Relaxed structures from a DFT study of one CH4 molecule in amorphous silicon oxycarbide with 9% C and no H (modelled as Si42C10O64)

They can include metastable forms, forms that only their symmetry keeps from distorting, and reference structures, such as a clean host or a free molecule. Many lattices were held, and may come from another functional. Learned potentials proposed many of the starting structures, and made any amorphous part.

A cell of the film with one added CH4 (11 C, 4 H, 64 O and 42 Si atoms), relaxed in r2SCAN+rVV10:
121
Lattice="11.5211 0.0333 0.2848 0.0338 11.5168 0.5109 0.2905 0.5199 11.7174" pbc="T T T"
O 0.249 8.831 0.474
Si 11.065 0.723 0.601
Si 7.919 7.412 0.647
O 4.879 2.653 0.842
C 4.297 5.516 0.863
O 9.728 1.334 1.321
O 1.622 4.452 1.404
O 11.36 6.429 1.435
Si 0.414 3.326 1.496
O 6.97 4.506 1.501
O 2.723 1.246 1.591
Si 9.976 5.593 1.616
O 6.615 7.094 1.564
O 8.793 8.416 1.594
Si 5.883 5.703 1.866
O 10.469 4.091 1.954
Si 0.527 9.287 1.998
Si 3.994 2.141 2.094
Si 2.948 5.116 2.132
C 0.265 11.117 2.177
O 7.414 1.408 2.352
Si 1.494 0.65 2.522
O 1.984 8.838 2.525
Si 8.925 1.035 2.671
O 9.271 6.247 2.918
O 4.886 1.132 2.998
C 0.76 2.31 3.077
C 3.578 3.659 3.15
O 2.586 6.432 3.056
Si 9.207 7.88 3.097
O 5.542 5.606 3.446
Si 6.332 1.612 3.52
C 10.759 8.682 3.622
O 9.07 10.974 3.587
Si 2.466 7.91 3.767
Si 10.582 10.486 3.844
O 6.313 3.169 3.866
O 9.557 1.737 3.991
Si 2.098 3.189 4.094
Si 5.099 4.183 4.11
O 8.096 8.059 4.248
O 2.183 11.196 4.183
O 3.896 8.536 4.256
Si 10.902 2.358 4.622
O 1.409 4.55 4.683
O 6.806 0.828 4.813
O 10.444 3.851 5.091
O 2.562 2.186 5.298
Si 11.191 7.998 5.347
C 1.422 8.42 5.335
Si 1.356 10.336 5.314
O 11.303 10.825 5.272
O 11.014 6.381 5.412
O 5.896 7.717 5.643
O 5.045 4.295 5.718
Si 11.508 4.887 5.71
O 3.606 6.458 5.684
Si 4.329 7.94 5.703
Si 7.378 8.295 5.656
O 7.343 9.88 5.911
O 11.568 1.707 5.994
Si 1.557 1.35 6.26
O 4.965 10.898 6.416
Si 6.563 11.197 6.383
H 7.884 4.258 6.523
Si 4.173 5.263 6.637
O 10.339 8.584 6.638
O 8.064 7.567 6.923
C 1.928 11.056 6.883
O 0.269 4.548 6.997
O 2.96 4.4 7.217
Si 1.868 8.049 7.196
C 3.677 8.613 7.366
Si 3.708 10.546 7.384
C 8.026 4.136 7.598
O 1.84 1.76 7.812
H 9.095 4.111 7.82
O 5.008 6.047 7.779
O 1.643 6.556 7.811
Si 9.225 8.277 7.801
O 7.204 11.702 7.769
H 7.57 3.196 7.92
Si 1.577 4.925 7.877
H 7.554 4.971 8.118
O 0.874 8.945 8.185
Si 0.911 10.55 8.389
Si 4.64 7.45 8.524
O 8.693 9.638 8.52
O 3.968 11.556 8.687
Si 2.652 0.788 8.874
O 11.047 11.414 8.882
O 9.679 7.237 8.952
O 6 8.178 9.025
Si 7.832 10.929 9.038
O 1.565 4.189 9.302
O 10.456 2.41 9.52
Si 10.289 0.783 9.553
O 1.758 10.996 9.723
O 3.866 6.941 9.858
O 6.522 10.551 9.945
O 8.765 11.912 9.91
O 10.713 5.041 10.024
O 2.842 1.78 10.114
Si 10.263 6.58 10.309
Si 6.229 9.035 10.393
Si 2.198 3.258 10.475
Si 10.525 3.563 10.691
O 11.608 7.456 10.653
O 3.578 4.102 10.815
O 6.468 4.732 10.87
O 7.647 8.623 11.037
O 8.983 3.691 11.345
Si 3.979 7.384 11.422
O 4.956 8.723 11.372
C 0.583 2.945 11.538
O 10.926 11.9 11.522
Si 4.968 4.476 11.59
Si 7.929 4.886 11.716
Si 0.833 7.822 11.736
C 9.131 6.408 11.81
O 2.433 7.672 11.793

A cell of the film with one added CH4 (11 C, 4 H, 64 O and 42 Si atoms), relaxed in r2SCAN+rVV10:
121
Lattice="11.5211 0.0333 0.2848 0.0338 11.5168 0.5109 0.2905 0.5199 11.7174" pbc="T T T"
O 0.255 8.835 0.47
Si 11.07 0.725 0.599
Si 7.925 7.418 0.644
O 4.887 2.656 0.836
C 4.301 5.523 0.864
O 9.735 1.338 1.32
O 1.624 4.457 1.404
O 11.367 6.432 1.43
Si 0.419 3.328 1.494
O 6.977 4.512 1.508
O 2.727 1.249 1.586
Si 9.984 5.596 1.613
O 6.62 7.1 1.56
O 8.8 8.42 1.592
Si 5.889 5.709 1.865
O 10.475 4.094 1.95
Si 0.533 9.29 1.995
Si 4 2.144 2.087
Si 2.951 5.12 2.13
C 0.27 11.119 2.174
O 7.421 1.411 2.348
Si 1.499 0.652 2.518
O 1.99 8.841 2.522
Si 8.931 1.038 2.67
O 9.28 6.249 2.914
O 4.891 1.132 2.987
C 0.766 2.312 3.074
C 3.584 3.661 3.143
O 2.589 6.434 3.056
Si 9.215 7.881 3.094
O 5.547 5.61 3.444
Si 6.336 1.611 3.514
C 10.765 8.684 3.619
O 9.076 10.976 3.585
Si 2.472 7.913 3.765
Si 10.588 10.488 3.843
O 6.315 3.167 3.865
O 9.566 1.736 3.991
Si 2.105 3.188 4.09
Si 5.104 4.186 4.104
O 8.101 8.05 4.244
O 2.189 11.2 4.181
O 3.903 8.538 4.253
Si 10.91 2.36 4.622
O 1.414 4.546 4.683
O 6.809 0.821 4.804
O 10.445 3.849 5.097
O 2.577 2.184 5.291
Si 11.199 7.999 5.342
C 1.428 8.424 5.333
Si 1.361 10.339 5.312
O 11.309 10.828 5.271
O 11.023 6.382 5.402
O 5.9 7.704 5.638
O 5.048 4.301 5.709
Si 11.513 4.887 5.708
O 3.604 6.46 5.679
Si 4.334 7.938 5.699
Si 7.381 8.282 5.65
O 7.341 9.867 5.899
O 11.582 1.711 5.992
Si 1.572 1.353 6.258
O 4.973 10.904 6.425
Si 6.573 11.189 6.375
Si 4.173 5.263 6.63
O 10.346 8.579 6.633
O 8.071 7.559 6.919
C 1.936 11.057 6.882
O 0.267 4.557 6.997
O 2.955 4.405 7.205
Si 1.873 8.052 7.194
C 3.684 8.612 7.363
Si 3.714 10.541 7.387
H 5.396 2.212 7.605
O 7.239 11.687 7.75
O 1.86 1.763 7.807
O 5.009 6.047 7.771
O 1.645 6.561 7.813
Si 9.232 8.269 7.796
Si 1.577 4.93 7.874
H 6.807 3.151 8.152
O 0.88 8.951 8.183
C 5.842 2.738 8.449
Si 0.915 10.556 8.387
Si 4.646 7.448 8.521
O 8.706 9.627 8.522
O 3.968 11.535 8.7
H 5.187 3.552 8.762
Si 2.66 0.789 8.877
O 9.687 7.227 8.945
O 11.05 11.422 8.875
O 6.007 8.174 9.022
Si 7.845 10.921 9.03
H 5.979 2.042 9.279
O 1.572 4.191 9.298
O 10.445 2.414 9.517
Si 10.292 0.784 9.551
O 1.752 11.007 9.726
O 3.874 6.939 9.855
O 6.526 10.55 9.928
O 8.77 11.903 9.912
O 10.716 5.041 10.023
O 2.849 1.783 10.116
Si 10.269 6.581 10.307
Si 6.235 9.036 10.387
Si 2.202 3.261 10.474
O 11.613 7.459 10.649
Si 10.525 3.564 10.691
O 3.573 4.112 10.828
O 6.474 4.752 10.877
O 7.653 8.63 11.036
O 8.984 3.696 11.347
Si 3.986 7.387 11.419
O 4.961 8.726 11.366
C 0.587 2.947 11.535
O 10.93 11.904 11.52
Si 4.973 4.483 11.591
Si 7.935 4.894 11.723
Si 0.84 7.826 11.731
C 9.137 6.413 11.808
O 2.439 7.677 11.786

A cell of the film with one added CH4 (11 C, 4 H, 64 O and 42 Si atoms), relaxed in r2SCAN+rVV10:
121
Lattice="11.5211 0.0333 0.2848 0.0338 11.5168 0.5109 0.2905 0.5199 11.7174" pbc="T T T"
O 0.24 8.826 0.476
Si 11.052 0.719 0.605
Si 7.91 7.401 0.645
O 4.87 2.646 0.855
C 4.285 5.508 0.865
H 7.028 10.51 1.096
O 9.716 1.331 1.325
O 1.61 4.449 1.408
O 11.346 6.424 1.438
Si 0.403 3.322 1.5
O 6.957 4.492 1.51
H 5.685 9.385 1.491
H 5.425 11.141 1.533
O 2.72 1.242 1.606
Si 9.964 5.586 1.622
O 6.609 7.076 1.563
O 8.791 8.401 1.589
C 6.144 10.345 1.717
Si 5.872 5.691 1.869
O 10.458 4.085 1.96
Si 0.515 9.286 2
Si 3.983 2.148 2.113
Si 2.935 5.116 2.136
C 0.254 11.116 2.181
O 7.409 1.442 2.366
Si 1.484 0.648 2.528
O 1.974 8.841 2.526
Si 8.913 1.04 2.677
H 6.44 10.346 2.768
O 9.26 6.24 2.924
O 4.871 1.159 3.039
C 0.751 2.309 3.083
O 2.57 6.433 3.056
Si 9.197 7.874 3.097
C 3.566 3.666 3.159
O 5.527 5.609 3.449
Si 6.327 1.629 3.539
C 10.746 8.68 3.624
O 9.056 10.976 3.589
Si 2.454 7.911 3.768
Si 10.568 10.486 3.847
O 6.31 3.183 3.89
O 9.553 1.731 3.998
Si 2.086 3.189 4.101
Si 5.088 4.189 4.121
O 8.081 8.061 4.243
O 2.172 11.193 4.189
O 3.887 8.531 4.257
Si 10.894 2.357 4.63
O 1.395 4.548 4.691
O 6.808 0.821 4.815
O 10.429 3.846 5.105
O 2.553 2.184 5.303
Si 11.18 7.996 5.349
C 1.411 8.419 5.337
Si 1.342 10.333 5.319
O 11.29 10.822 5.276
O 11.002 6.38 5.414
O 5.885 7.709 5.644
O 5.031 4.293 5.728
Si 11.494 4.885 5.718
O 3.591 6.455 5.687
Si 4.318 7.935 5.704
Si 7.366 8.288 5.654
O 7.329 9.872 5.915
O 11.56 1.704 6
Si 1.549 1.348 6.265
O 4.955 10.9 6.419
Si 6.554 11.193 6.386
Si 4.155 5.26 6.643
O 10.33 8.581 6.641
O 8.058 7.557 6.917
C 1.917 11.052 6.888
O 0.253 4.55 7.006
O 2.942 4.397 7.22
Si 1.858 8.046 7.198
C 3.668 8.609 7.367
Si 3.698 10.543 7.387
O 1.831 1.756 7.817
O 4.998 6.04 7.779
O 1.631 6.555 7.815
Si 9.213 8.269 7.801
O 7.196 11.697 7.771
Si 1.561 4.924 7.884
O 0.863 8.942 8.188
Si 0.9 10.546 8.393
Si 4.628 7.442 8.525
O 8.678 9.628 8.52
O 3.957 11.55 8.692
Si 2.642 0.783 8.879
O 11.034 11.408 8.886
O 9.666 7.229 8.953
O 5.989 8.167 9.024
Si 7.819 10.919 9.04
O 1.554 4.188 9.31
O 10.435 2.402 9.521
Si 10.275 0.774 9.559
O 1.747 10.992 9.728
O 3.847 6.927 9.853
O 6.506 10.538 9.94
O 8.752 11.895 9.92
O 10.695 5.032 10.021
O 2.831 1.773 10.12
Si 10.249 6.572 10.311
Si 6.216 9.022 10.393
Si 2.187 3.252 10.48
Si 10.512 3.556 10.692
O 11.593 7.449 10.656
O 3.569 4.09 10.822
O 6.458 4.718 10.877
O 7.635 8.607 11.034
O 8.972 3.682 11.35
Si 3.963 7.367 11.417
O 4.937 8.704 11.361
C 0.571 2.94 11.541
O 10.914 11.896 11.527
Si 4.958 4.464 11.598
Si 7.918 4.874 11.726
Si 0.82 7.816 11.739
C 9.12 6.396 11.813
O 2.418 7.659 11.793

A cell of the film with one added CH4 (11 C, 4 H, 64 O and 42 Si atoms), relaxed in r2SCAN+rVV10:
121
Lattice="11.5211 0.0333 0.2848 0.0338 11.5168 0.5109 0.2905 0.5199 11.7174" pbc="T T T"
Si 10.819 0.695 0.505
Si 7.673 7.378 0.543
O 4.634 2.622 0.755
C 4.048 5.485 0.764
H 6.718 10.304 0.896
O 9.482 1.308 1.223
O 1.374 4.425 1.307
O 11.11 6.4 1.337
Si 0.168 3.298 1.4
O 6.718 4.474 1.409
H 5.212 9.476 1.418
H 5.299 11.252 1.374
O 2.484 1.219 1.504
Si 9.728 5.562 1.52
O 6.37 7.061 1.462
O 8.558 8.376 1.485
C 5.858 10.339 1.568
Si 5.635 5.674 1.768
O 10.222 4.062 1.858
Si 0.28 9.261 1.899
Si 3.747 2.123 2.012
Si 2.699 5.092 2.035
O 7.175 1.417 2.266
Si 1.249 0.624 2.428
O 1.738 8.815 2.425
C 11.541 11.124 2.365
Si 8.679 1.016 2.575
H 6.216 10.331 2.599
O 9.024 6.216 2.823
O 4.636 1.135 2.938
C 0.516 2.285 2.982
O 2.336 6.408 2.956
Si 8.961 7.85 2.994
C 3.33 3.642 3.057
O 5.291 5.588 3.347
Si 6.093 1.604 3.438
C 10.511 8.656 3.522
O 8.821 10.952 3.486
Si 2.219 7.886 3.668
Si 10.332 10.461 3.746
O 6.074 3.159 3.787
O 9.319 1.705 3.898
Si 1.852 3.165 4
Si 4.852 4.166 4.017
O 7.845 8.037 4.14
O 1.937 11.168 4.088
O 3.651 8.509 4.156
Si 10.66 2.332 4.528
O 1.161 4.522 4.592
O 6.574 0.798 4.715
O 10.193 3.821 5.005
O 2.319 2.161 5.203
Si 10.945 7.971 5.247
C 1.175 8.395 5.236
Si 1.107 10.309 5.217
O 11.054 10.798 5.175
O 10.766 6.355 5.312
O 5.649 7.685 5.541
O 4.794 4.27 5.624
Si 11.258 4.861 5.616
O 3.354 6.433 5.584
Si 4.083 7.912 5.603
Si 7.13 8.263 5.552
O 7.095 9.847 5.815
O 11.325 1.681 5.899
Si 1.314 1.323 6.164
O 4.722 10.876 6.321
Si 6.322 11.169 6.285
Si 3.918 5.236 6.538
O 10.094 8.555 6.539
O 7.822 7.532 6.816
C 1.682 11.028 6.786
O 2.704 4.373 7.116
Si 1.622 8.023 7.097
O 11.537 4.558 7.189
C 3.432 8.585 7.266
Si 3.464 10.519 7.287
O 1.596 1.733 7.716
O 4.761 6.014 7.676
O 1.395 6.531 7.714
Si 8.978 8.243 7.7
O 6.969 11.672 7.67
Si 1.325 4.9 7.782
O 0.628 8.918 8.087
Si 0.665 10.523 8.292
Si 4.392 7.415 8.423
O 8.447 9.602 8.42
O 3.721 11.527 8.591
Si 2.406 0.759 8.778
O 10.799 11.385 8.785
O 9.43 7.2 8.851
O 5.753 8.14 8.921
Si 7.586 10.892 8.939
O 1.319 4.164 9.207
O 10.196 2.377 9.423
Si 10.04 0.747 9.46
O 1.511 10.968 9.627
O 3.611 6.899 9.75
O 6.271 10.511 9.835
O 8.518 11.864 9.826
O 10.46 5.007 9.923
O 2.594 1.75 10.019
Si 10.012 6.547 10.211
Si 5.981 8.996 10.289
Si 1.951 3.228 10.378
Si 10.274 3.53 10.594
O 11.355 7.426 10.555
O 3.333 4.066 10.723
O 6.221 4.693 10.776
O 7.4 8.58 10.929
O 8.734 3.658 11.252
Si 3.726 7.341 11.314
O 4.7 8.678 11.256
C 0.336 2.915 11.441
O 10.682 11.87 11.428
Si 4.723 4.44 11.498
Si 7.681 4.851 11.625
Si 0.583 7.792 11.637
C 8.883 6.372 11.712
O 2.182 7.635 11.69
O 11.816 9.355 12.378

A cell of the film with one added CH4 (11 C, 4 H, 64 O and 42 Si atoms), relaxed in r2SCAN+rVV10:
121
Lattice="11.5211 0.0333 0.2848 0.0338 11.5168 0.5109 0.2905 0.5199 11.7174" pbc="T T T"
O 0.495 8.816 0.502
Si 11.159 0.811 0.595
Si 7.956 7.406 0.71
O 4.964 2.657 0.845
C 4.412 5.508 0.894
O 9.823 1.385 1.34
O 1.709 4.497 1.433
Si 0.502 3.372 1.51
O 7.082 4.488 1.536
O 11.425 6.483 1.507
O 2.793 1.276 1.585
O 6.669 7.071 1.635
Si 10.054 5.62 1.661
O 8.744 8.438 1.71
Si 5.978 5.664 1.915
O 10.556 4.123 1.99
Si 0.646 9.314 2.02
Si 4.072 2.154 2.096
Si 3.047 5.141 2.155
C 0.342 11.146 2.155
O 7.496 1.45 2.341
Si 1.565 0.68 2.517
O 2.092 8.89 2.588
Si 9.005 1.075 2.677
O 4.961 1.127 2.981
O 9.339 6.259 2.963
C 0.836 2.338 3.078
O 2.695 6.46 3.081
C 3.662 3.666 3.164
Si 9.265 7.888 3.159
Si 6.406 1.594 3.512
O 5.639 5.573 3.493
C 10.838 8.709 3.618
O 9.147 11.008 3.578
Si 2.565 7.932 3.804
Si 10.657 10.515 3.83
O 6.373 3.131 3.938
O 9.629 1.766 4.006
Si 2.175 3.207 4.098
Si 5.171 4.163 4.159
O 2.257 11.232 4.181
O 8.2 8.046 4.348
O 3.994 8.555 4.299
Si 10.978 2.393 4.625
O 1.489 4.569 4.688
O 6.9 0.749 4.757
O 10.518 3.884 5.099
O 2.647 2.21 5.302
Si 11.271 8.029 5.342
Si 1.43 10.37 5.309
O 11.379 10.858 5.259
O 11.104 6.412 5.408
C 1.497 8.453 5.35
Si 11.589 4.916 5.713
O 3.657 6.473 5.714
O 5.961 7.656 5.689
Si 4.401 7.944 5.743
Si 7.432 8.256 5.727
O 5.107 4.304 5.764
O 11.65 1.746 5.993
O 7.345 9.837 5.975
Si 1.636 1.384 6.264
O 4.982 10.936 6.385
Si 6.586 11.185 6.374
O 10.395 8.609 6.618
Si 4.236 5.285 6.671
C 1.998 11.089 6.879
O 0.339 4.586 7.003
O 8.136 7.535 6.99
O 3.018 4.429 7.247
Si 1.921 8.088 7.211
C 3.732 8.64 7.388
Si 3.76 10.571 7.39
O 1.926 1.796 7.813
O 5.064 6.08 7.812
O 1.699 6.598 7.83
Si 9.301 8.312 7.799
O 7.168 11.736 7.768
Si 1.635 4.967 7.895
O 0.914 8.995 8.186
O 8.708 9.708 8.408
Si 0.971 10.605 8.369
Si 4.694 7.489 8.552
O 4.031 11.568 8.702
O 11.142 11.539 8.811
Si 2.719 0.818 8.882
O 9.812 7.349 8.997
O 6.031 8.277 9.021
Si 7.891 11 9.005
O 8.82 0.523 9.272
O 1.631 4.237 9.324
O 10.532 2.546 9.426
Si 10.375 0.924 9.463
O 1.806 11.034 9.717
O 3.957 6.968 9.9
O 10.758 5.097 9.982
O 6.679 10.588 10.025
O 2.907 1.812 10.121
H 9.632 9.358 10.078
Si 10.379 6.633 10.34
O 0.3 7.315 10.417
Si 6.286 9.075 10.419
Si 2.285 3.301 10.483
Si 10.615 3.628 10.661
O 3.678 4.128 10.814
H 11.133 9.992 10.785
O 11.002 0.604 10.936
O 6.572 4.749 10.895
C 10.133 9.64 10.975
O 7.635 8.523 11.077
O 9.087 3.717 11.348
O 5.01 8.772 11.4
C 0.674 3.019 11.545
Si 4.105 7.387 11.468
H 9.562 10.376 11.526
Si 5.067 4.486 11.602
H 10.241 8.79 11.624
Si 8.033 4.902 11.743
Si 0.987 7.78 11.796
C 9.229 6.435 11.85
O 2.57 7.594 11.901

A cell of the film with one added CH4 (11 C, 4 H, 64 O and 42 Si atoms), relaxed in r2SCAN+rVV10:
121
Lattice="12.1767 0.158 0.2167 0.1586 11.6059 -0.4266 0.2166 -0.4225 12.1184" pbc="T T T"
Si 0.81 10.443 -0.289
Si 2.373 4.037 0.121
O 7.174 9.52 0.165
Si 4.473 6.006 0.267
C 4.899 7.83 0.515
C 3.715 2.782 0.55
Si 3.105 8.581 0.638
Si 11.931 4.819 0.834
Si 5.446 3.278 0.922
O 3.473 0.128 1.012
O 10.746 5.884 1.015
O 6.442 1.966 1.052
C 11.389 3.037 1.127
C 1.688 7.433 1.106
Si 9.442 2.858 1.221
O 0.53 10.08 1.264
C 8.33 4.489 1.385
Si 7.712 9.88 1.621
C 1.288 4.518 1.68
O 7.575 11.444 1.693
Si 3.148 1.522 1.778
O 3.804 5.738 1.817
O 3.154 9.623 1.881
Si 9.542 5.649 2.018
Si 0.569 8.631 1.982
O 9.261 9.654 2.007
O 1.583 1.726 2.185
O 11.29 8.119 2.227
Si 7.288 1.389 2.349
Si 2.225 6.039 2.272
Si 5.74 7.738 2.292
Si 0.521 2.95 2.386
O 5.698 3.872 2.444
O 8.935 7.071 2.417
O 8.776 2.042 2.487
O 6.394 6.296 2.574
O 6.901 8.844 2.551
Si 6.998 4.79 2.718
Si 9.816 8.373 2.784
O 5.247 10.84 2.985
O 3.937 1.554 3.193
Si 4.068 9.738 3.191
O 10.196 4.905 3.319
O 4.641 8.226 3.409
O 0.946 8.845 3.546
O 6.489 1.501 3.771
O 2.02 6.521 3.845
Si 5.082 0.753 4.016
O 12.212 3.082 4.16
O 7.707 4.55 4.17
O 9.791 8.443 4.393
O 3.161 10.312 4.368
H 3.966 4.029 4.595
Si 9.269 4.615 4.635
Si 1.135 7.677 4.654
O 9.824 3.234 5.279
O 11.898 7.132 5.26
O 9.518 5.936 5.535
Si 10.305 7.366 5.49
Si 3.474 11.402 5.529
O 4.698 0.574 5.595
Si 11.416 2.976 5.578
C 3.651 4.209 5.627
H 2.563 4.146 5.696
O 2.146 0.904 5.947
H 3.977 5.207 5.931
O 1.709 8.427 5.99
H 4.101 3.461 6.283
O 11.755 1.584 6.352
O 11.797 4.144 6.647
O 9.959 8.024 6.905
O 3.346 10.458 6.855
O 0.809 10.896 6.934
Si 0.876 0.874 6.959
Si 1.906 9.669 7.047
Si 11.147 4.536 8.093
O 1.333 1.825 8.197
O 9.594 4.019 8.238
O 11.296 6.141 8.201
Si 10.336 7.427 8.347
O 1.858 9.05 8.532
O 2.358 4.342 8.798
O 7.05 3.345 9.118
O 11.035 8.696 9.057
Si 1.329 3.113 9.218
O 4.962 4.92 9.16
O 9.031 6.891 9.152
O 3.36 6.965 9.206
Si 8.665 3.266 9.34
O 11.991 3.847 9.281
O 9.141 1.713 9.448
Si 3.435 5.342 9.533
Si 2.317 8.123 9.758
O 4.657 2.461 9.952
Si 5.708 3.721 9.972
O 9.883 10.94 10.075
O 6.882 7.85 10.218
O 1.149 7.165 10.389
Si 10.57 9.497 10.379
O 3.611 0.143 10.575
Si 8.42 7.405 10.554
Si 9.892 0.935 10.654
O 11.475 1.305 10.655
O 8.865 3.978 10.782
Si 3.559 1.727 10.917
C 1.813 2.461 10.908
O 5.303 9.815 10.989
O 9.496 8.512 11.085
C 2.666 9.204 11.269
O 11.887 9.709 11.255
Si 3.901 10.566 11.251
O 0.516 4.937 11.36
C 3.184 5.201 11.361
Si 6.118 8.517 11.49
Si 0.371 1.465 11.627
Si 1.58 6.158 11.595
O 8.239 6.278 11.709
C 6.062 4.26 11.786
Si 7.911 4.689 11.904
O 0.966 0.019 12.096
O 9.286 1.483 12.059

A cell of the film with one added CH4 (11 C, 4 H, 64 O and 42 Si atoms), relaxed in r2SCAN+rVV10:
121
Lattice="12.1767 0.158 0.2167 0.1586 11.6059 -0.4266 0.2166 -0.4225 12.1184" pbc="T T T"
Si 0.811 10.446 -0.281
Si 2.372 4.04 0.13
O 7.182 9.51 0.181
Si 4.473 6.008 0.277
C 4.9 7.832 0.526
C 3.712 2.785 0.561
Si 3.107 8.583 0.648
Si 11.93 4.821 0.838
Si 5.445 3.28 0.928
O 3.472 0.132 1.025
O 10.744 5.885 1.015
O 6.442 1.97 1.055
C 11.387 3.039 1.131
C 1.689 7.435 1.115
Si 9.44 2.859 1.224
O 0.531 10.083 1.273
C 8.331 4.49 1.39
Si 7.714 9.883 1.636
C 1.284 4.521 1.687
O 7.569 11.446 1.696
Si 3.144 1.527 1.789
O 3.802 5.737 1.824
O 3.154 9.625 1.892
Si 9.541 5.653 2.021
Si 0.57 8.632 1.989
O 9.264 9.662 2.021
O 1.578 1.728 2.192
O 11.291 8.121 2.227
Si 2.224 6.04 2.281
Si 5.742 7.742 2.303
Si 7.285 1.392 2.353
Si 0.516 2.952 2.391
O 5.7 3.874 2.45
O 8.933 7.077 2.41
O 8.775 2.041 2.491
O 6.395 6.299 2.582
O 6.902 8.849 2.569
Si 6.999 4.792 2.722
Si 9.819 8.374 2.787
O 5.244 10.845 2.993
O 3.929 1.56 3.208
Si 4.068 9.741 3.201
O 10.196 4.915 3.325
O 4.642 8.229 3.42
O 0.945 8.842 3.555
O 6.481 1.511 3.771
O 2.023 6.518 3.857
Si 5.08 0.758 4.022
O 12.205 3.079 4.164
O 7.709 4.553 4.174
O 9.798 8.432 4.396
O 3.162 10.314 4.379
Si 9.27 4.618 4.64
Si 1.137 7.676 4.664
H 9.218 0.034 4.755
H 8.043 10.711 5.071
O 9.82 3.235 5.281
O 11.903 7.129 5.273
C 8.824 11.454 5.253
O 9.522 5.934 5.547
Si 10.309 7.362 5.498
Si 3.474 11.406 5.537
O 4.697 0.58 5.601
Si 11.411 2.973 5.584
H 8.215 0.782 6.021
O 2.143 0.906 5.955
O 1.712 8.43 5.999
H 9.508 11.07 6.011
O 11.751 1.581 6.358
O 11.791 4.139 6.654
O 9.961 8.029 6.909
O 3.345 10.465 6.866
O 0.807 10.897 6.943
Si 0.873 0.875 6.966
Si 1.907 9.672 7.056
Si 11.142 4.534 8.099
O 1.329 1.83 8.202
O 9.59 4.015 8.244
O 11.289 6.14 8.205
Si 10.334 7.429 8.351
O 1.86 9.054 8.542
O 2.357 4.347 8.804
O 7.047 3.342 9.124
O 11.038 8.695 9.063
Si 1.327 3.117 9.224
O 4.96 4.92 9.166
O 9.027 6.898 9.155
O 3.363 6.969 9.219
Si 8.661 3.262 9.346
O 11.988 3.85 9.289
O 9.139 1.709 9.453
Si 3.435 5.345 9.543
Si 2.32 8.128 9.768
O 4.656 2.462 9.965
Si 5.707 3.722 9.979
O 9.885 10.938 10.079
O 6.882 7.856 10.227
O 1.15 7.17 10.399
Si 10.573 9.496 10.386
O 3.613 0.145 10.587
Si 8.419 7.408 10.56
Si 9.891 0.934 10.659
O 11.475 1.305 10.66
O 8.862 3.974 10.787
Si 3.557 1.729 10.928
C 1.812 2.464 10.914
O 5.309 9.822 11.011
O 9.499 8.511 11.092
C 2.669 9.207 11.28
O 11.889 9.711 11.262
Si 3.903 10.57 11.265
O 0.517 4.94 11.366
C 3.185 5.203 11.37
Si 6.121 8.519 11.504
Si 0.369 1.467 11.633
Si 1.58 6.161 11.603
O 8.24 6.277 11.71
C 6.062 4.262 11.792
Si 7.91 4.689 11.909
O 0.966 0.022 12.104
O 9.286 1.482 12.064

A cell of the film with one added CH4 (11 C, 4 H, 64 O and 42 Si atoms), relaxed in r2SCAN+rVV10:
121
Lattice="12.1767 0.158 0.2167 0.1586 11.6059 -0.4266 0.2166 -0.4225 12.1184" pbc="T T T"
Si 0.81 10.464 -0.285
Si 2.372 4.057 0.124
O 7.18 9.516 0.169
Si 4.471 6.024 0.271
C 4.896 7.847 0.517
C 3.714 2.802 0.555
Si 3.103 8.599 0.64
Si 11.93 4.838 0.835
Si 5.446 3.298 0.924
O 3.472 0.149 1.019
O 6.441 1.986 1.048
O 10.746 5.905 1.019
C 11.387 3.057 1.128
C 1.685 7.451 1.109
Si 9.441 2.876 1.221
O 0.527 10.099 1.268
C 8.332 4.509 1.388
Si 7.711 9.895 1.622
C 1.286 4.537 1.681
O 7.567 11.459 1.672
Si 3.147 1.544 1.784
O 3.8 5.753 1.819
O 3.147 9.643 1.882
Si 9.542 5.67 2.022
Si 0.568 8.649 1.985
O 9.258 9.677 2.017
O 1.582 1.746 2.19
O 11.288 8.14 2.233
Si 7.286 1.404 2.341
Si 2.222 6.057 2.275
Si 5.739 7.755 2.294
Si 0.518 2.969 2.387
O 5.702 3.887 2.448
O 8.933 7.092 2.417
O 8.774 2.055 2.484
O 6.393 6.313 2.574
O 6.898 8.864 2.558
Si 7 4.808 2.72
Si 9.814 8.393 2.789
O 5.241 10.854 2.979
O 3.936 1.576 3.202
Si 4.063 9.753 3.191
O 10.196 4.928 3.325
O 4.632 8.24 3.404
O 0.95 8.859 3.549
O 6.491 1.508 3.767
O 2.019 6.532 3.852
Si 5.083 0.765 4.014
O 12.209 3.102 4.161
O 7.707 4.57 4.173
O 9.786 8.461 4.399
O 3.163 10.326 4.373
Si 9.269 4.636 4.641
Si 1.134 7.691 4.658
O 9.824 3.253 5.282
O 11.895 7.151 5.261
O 9.517 5.954 5.543
Si 10.302 7.385 5.495
H 7.023 8.352 5.538
Si 3.48 11.415 5.533
O 4.705 0.584 5.595
Si 11.416 2.995 5.58
H 6.253 6.758 5.762
O 2.155 0.921 5.954
O 1.709 8.441 5.994
C 6.42 7.739 6.212
O 11.761 1.601 6.351
H 5.456 8.224 6.382
O 11.794 4.161 6.651
O 9.964 8.047 6.909
O 3.349 10.471 6.86
O 0.813 10.914 6.935
Si 0.88 0.892 6.96
Si 1.907 9.684 7.049
H 6.938 7.619 7.164
Si 11.146 4.554 8.097
O 1.334 1.845 8.198
O 9.593 4.038 8.243
O 11.295 6.159 8.206
Si 10.338 7.447 8.35
O 1.857 9.069 8.536
O 2.36 4.362 8.798
O 7.05 3.364 9.123
O 11.04 8.713 9.062
Si 1.33 3.133 9.219
O 4.963 4.941 9.163
O 9.029 6.915 9.152
O 3.363 6.987 9.213
Si 8.664 3.284 9.344
O 11.992 3.865 9.284
O 9.142 1.731 9.449
Si 3.436 5.363 9.537
Si 2.317 8.144 9.762
O 4.657 2.481 9.96
Si 5.708 3.741 9.975
O 9.883 10.958 10.076
O 6.88 7.868 10.216
O 1.149 7.185 10.393
Si 10.572 9.516 10.382
O 3.613 0.161 10.581
Si 8.419 7.426 10.557
Si 9.892 0.953 10.655
O 11.475 1.322 10.656
O 8.865 3.995 10.786
Si 3.558 1.746 10.922
C 1.813 2.481 10.909
O 5.307 9.836 11.002
O 9.498 8.53 11.087
C 2.667 9.224 11.273
O 11.888 9.731 11.258
Si 3.902 10.586 11.259
O 0.513 4.956 11.361
C 3.183 5.219 11.364
Si 6.116 8.53 11.492
Si 0.37 1.484 11.629
Si 1.578 6.177 11.597
O 8.24 6.297 11.709
C 6.062 4.28 11.789
Si 7.911 4.708 11.907
O 0.966 0.04 12.102
O 9.286 1.502 12.059
